Relaxed structures: Fm-3m NaI(100) on Fm-3m Na2Te(111)

8 cells of NaI(100) on 7 of Na2Te(111), with [01-1] along [1-21]; the film is strained by −0.9% and −2.0% in the plane and +0.9% along its normal. The learned potential PET-MAD placed the film on the substrate, for up to three pairs of terminations. DFT then relaxed up to 6 Å on each side of the interface, with the rest of the substrate held and the rest of the film rigid, and the same atoms of each slab alone.

The interface (48 I, 118 Na and 35 Te atoms), relaxed in r2SCAN+rVV10:
201
Lattice="0 8.8469 0 -17.8772 -4.4234 0 0 0 51.2" pbc="T T F"
Na -15.321 -2.946 6.887
Na -17.875 1.477 6.887
Na -12.767 1.477 6.887
Na -7.659 1.477 6.887
Na -2.552 1.477 6.887
Na -10.213 5.901 6.887
Na -5.106 5.901 6.887
Te -17.873 -1.472 7.757
Te -12.765 -1.472 7.757
Te -7.657 -1.472 7.757
Te -15.319 2.951 7.757
Te -10.211 2.951 7.757
Te -5.104 2.951 7.757
Te -2.55 7.375 7.757
Na -17.87 -4.418 8.857
Na -15.316 0.006 8.857
Na -10.208 0.006 8.857
Na -5.101 0.006 8.857
Na -12.762 4.429 8.857
Na -7.655 4.429 8.857
Na -2.547 4.429 8.857
Na -12.774 -1.478 10.919
Na -7.666 -1.478 10.919
Na -15.328 2.946 10.919
Na -10.22 2.946 10.919
Na -5.112 2.945 10.919
Na -0.004 2.946 10.919
Na -2.558 7.369 10.919
Te -15.323 0 11.968
Te -10.216 0 11.968
Te -5.108 0 11.968
Te 0 0 11.968
Te -12.769 4.423 11.968
Te -7.662 4.423 11.968
Te -2.554 4.423 11.968
Na -15.323 -2.949 13.011
Na -12.769 1.474 13.011
Na -7.662 1.474 13.011
Na -2.554 1.474 13.011
Na -10.216 5.898 13.011
Na -5.108 5.898 13.011
Na 0 5.898 13.011
Na -15.323 0 15.096
Na -10.216 0 15.096
Na -5.108 0 15.096
Na 0 0 15.096
Na -12.769 4.423 15.096
Na -7.662 4.423 15.096
Na -2.554 4.423 15.096
Te -15.323 -2.949 16.139
Te -12.769 1.474 16.139
Te -7.662 1.474 16.139
Te -2.554 1.474 16.139
Te -10.216 5.898 16.139
Te -5.108 5.898 16.139
Te 0 5.898 16.139
Na -12.769 -1.474 17.181
Na -7.662 -1.474 17.181
Na -15.323 2.949 17.181
Na -10.216 2.949 17.181
Na -5.108 2.949 17.181
Na 0 2.949 17.181
Na -2.554 7.372 17.181
Na -15.323 -2.949 19.266
Na -12.769 1.474 19.266
Na -7.662 1.474 19.266
Na -2.554 1.474 19.266
Na -10.216 5.898 19.266
Na -5.108 5.898 19.266
Na 0 5.898 19.266
Te -12.769 -1.474 20.309
Te -7.662 -1.474 20.309
Te -15.323 2.949 20.309
Te -10.216 2.949 20.309
Te -5.108 2.949 20.309
Te 0 2.949 20.309
Te -2.554 7.372 20.309
Na -10.228 0.001 21.338
Na -5.107 0.002 21.329
Na -17.864 4.424 21.345
Na -15.342 -0.001 21.366
Na -12.754 4.423 21.367
Na -7.656 4.425 21.367
Na -2.565 4.425 21.37
Na -12.796 -1.46 23.412
Na -7.671 -1.432 23.397
Na -10.197 2.947 23.424
Na -5.116 2.943 23.427
Na -0.032 2.948 23.423
Na -15.307 2.958 23.416
Na -2.551 7.409 23.4
Te -5.106 0.022 24.427
Te -17.817 -4.407 24.467
Te -15.413 0.007 24.531
Te -10.278 0.019 24.45
Te -12.697 4.43 24.541
Te -7.64 4.43 24.553
Te -2.602 4.429 24.555
Na -15.254 -2.918 25.345
Na -10.159 5.975 25.308
Na -5.121 5.983 25.301
Na -0.078 5.966 25.314
Na -12.849 1.497 25.352
Na -7.698 1.489 25.413
Na -2.518 1.49 25.402
Na -7.437 4.212 27.88
Na -2.939 4.203 27.919
Na -16.294 -0.257 28.023
Na -11.956 4.176 27.959
I -9.601 1.967 28.208
I -5.204 1.974 28.202
I -0.785 1.961 28.22
I -14.167 -2.478 28.286
Na -11.813 -0.28 28.317
I -14.082 1.949 28.268
Na -16.447 4.145 28.263
I -9.669 6.358 28.34
I -0.712 6.36 28.328
Na -3.004 -0.294 28.439
I -5.193 6.362 28.358
Na -7.399 -0.297 28.461
I -16.354 -0.263 31.427
Na -9.66 1.987 31.422
Na -5.198 1.994 31.413
Na -0.732 1.979 31.431
I -11.913 4.16 31.428
I -7.433 4.167 31.444
I -2.956 4.166 31.439
Na -14.137 -2.479 31.474
I -11.883 -0.261 31.485
I -7.428 -0.259 31.535
I -2.969 -0.259 31.526
Na -14.129 1.953 31.463
I -16.386 4.162 31.47
Na -9.67 6.339 31.513
Na -5.197 6.337 31.525
Na -0.721 6.346 31.504
I -14.133 -2.475 34.695
Na -16.368 -0.263 34.695
Na -11.899 -0.263 34.695
Na -7.429 -0.263 34.695
Na -2.96 -0.263 34.695
I -14.133 1.949 34.695
I -9.664 1.949 34.695
I -5.195 1.949 34.695
I -0.726 1.949 34.695
Na -16.368 4.161 34.695
Na -11.899 4.161 34.695
Na -7.429 4.161 34.695
Na -2.96 4.161 34.695
I -9.664 6.372 34.695
I -5.195 6.372 34.695
I -0.726 6.372 34.695
Na -14.133 -2.475 37.913
I -16.368 -0.263 37.913
I -11.899 -0.263 37.913
I -7.429 -0.263 37.913
I -2.96 -0.263 37.913
Na -14.133 1.949 37.913
Na -9.664 1.949 37.913
Na -5.195 1.949 37.913
Na -0.726 1.949 37.913
I -16.368 4.161 37.913
I -11.899 4.161 37.913
I -7.429 4.161 37.913
I -2.96 4.161 37.913
Na -9.664 6.372 37.913
Na -5.195 6.372 37.913
Na -0.726 6.372 37.913
I -14.131 -2.474 41.086
I -14.131 1.949 41.086
I -9.661 1.949 41.086
I -5.192 1.949 41.086
I -0.723 1.949 41.086
I -9.661 6.372 41.086
I -5.192 6.372 41.086
I -0.723 6.372 41.086
Na -16.359 -0.26 41.157
Na -11.889 -0.26 41.157
Na -7.42 -0.26 41.157
Na -2.951 -0.26 41.157
Na -16.359 4.163 41.157
Na -11.889 4.163 41.157
Na -7.42 4.164 41.157
Na -2.951 4.163 41.157
Na -14.126 -2.474 44.199
Na -14.126 1.95 44.199
Na -9.656 1.95 44.199
Na -5.187 1.95 44.199
Na -0.718 1.95 44.199
Na -9.656 6.373 44.199
Na -5.187 6.373 44.199
Na -0.718 6.373 44.199
I -16.362 -0.263 44.388
I -11.892 -0.263 44.388
I -7.423 -0.263 44.388
I -2.954 -0.263 44.388
I -16.362 4.16 44.388
I -11.892 4.16 44.388
I -7.423 4.16 44.388
I -2.954 4.16 44.388

The strained slab of Fm-3m NaI(100) alone (48 I and 48 Na atoms), relaxed in r2SCAN+rVV10:
96
Lattice="0 8.8469 0 -17.8772 -4.4234 0 0 0 30.24" pbc="T T F"
I -14.134 -2.477 7.04
I -9.661 1.946 7.041
I -5.192 1.946 7.043
I -0.72 1.945 7.042
I -14.137 1.953 7.036
I -9.664 6.37 7.044
I -5.193 6.369 7.043
I -0.724 6.37 7.044
Na -16.365 -0.267 7.223
Na -11.897 -0.263 7.22
Na -7.422 -0.266 7.227
Na -2.952 -0.264 7.222
Na -16.357 4.151 7.228
Na -11.894 4.158 7.223
Na -7.427 4.158 7.229
Na -2.956 4.157 7.226
Na -14.136 -2.473 10.257
I -16.368 -0.261 10.335
I -11.902 -0.26 10.334
I -7.434 -0.267 10.337
I -2.963 -0.264 10.336
Na -14.134 1.949 10.259
Na -9.664 1.949 10.257
Na -5.204 1.946 10.261
Na -0.725 1.948 10.258
I -16.371 4.16 10.338
I -11.905 4.159 10.334
I -7.434 4.16 10.336
I -2.961 4.156 10.336
Na -9.668 6.367 10.251
Na -5.191 6.366 10.259
Na -0.734 6.368 10.257
I -14.138 -2.476 13.51
Na -16.372 -0.264 13.51
Na -11.903 -0.264 13.51
Na -7.434 -0.264 13.51
Na -2.964 -0.264 13.51
I -14.138 1.948 13.51
I -9.668 1.948 13.51
I -5.199 1.948 13.51
I -0.73 1.948 13.51
Na -16.372 4.16 13.51
Na -11.903 4.16 13.51
Na -7.434 4.16 13.51
Na -2.964 4.16 13.51
I -9.668 6.371 13.51
I -5.199 6.371 13.51
I -0.73 6.371 13.51
Na -14.138 -2.476 16.729
I -16.372 -0.264 16.729
I -11.903 -0.264 16.729
I -7.434 -0.264 16.729
I -2.964 -0.264 16.729
Na -14.138 1.948 16.729
Na -9.668 1.948 16.729
Na -5.199 1.948 16.729
Na -0.73 1.948 16.729
I -16.372 4.16 16.729
I -11.903 4.16 16.729
I -7.434 4.16 16.729
I -2.964 4.16 16.729
Na -9.668 6.371 16.729
Na -5.199 6.371 16.729
Na -0.73 6.371 16.729
I -14.135 -2.475 19.902
I -14.135 1.948 19.902
I -9.666 1.948 19.902
I -5.196 1.948 19.902
I -0.727 1.948 19.902
I -9.666 6.371 19.902
I -5.196 6.371 19.902
I -0.727 6.371 19.902
Na -16.363 -0.261 19.972
Na -11.894 -0.261 19.972
Na -7.424 -0.261 19.972
Na -2.955 -0.261 19.972
Na -16.363 4.162 19.972
Na -11.894 4.163 19.972
Na -7.424 4.162 19.972
Na -2.955 4.162 19.972
Na -14.13 -2.475 23.015
Na -14.13 1.949 23.015
Na -9.661 1.949 23.015
Na -5.191 1.949 23.015
Na -0.722 1.949 23.015
Na -9.661 6.372 23.015
Na -5.191 6.372 23.015
Na -0.722 6.372 23.015
I -16.366 -0.264 23.204
I -11.897 -0.264 23.204
I -7.427 -0.264 23.204
I -2.958 -0.264 23.204
I -16.366 4.16 23.204
I -11.897 4.16 23.204
I -7.427 4.16 23.204
I -2.958 4.159 23.204
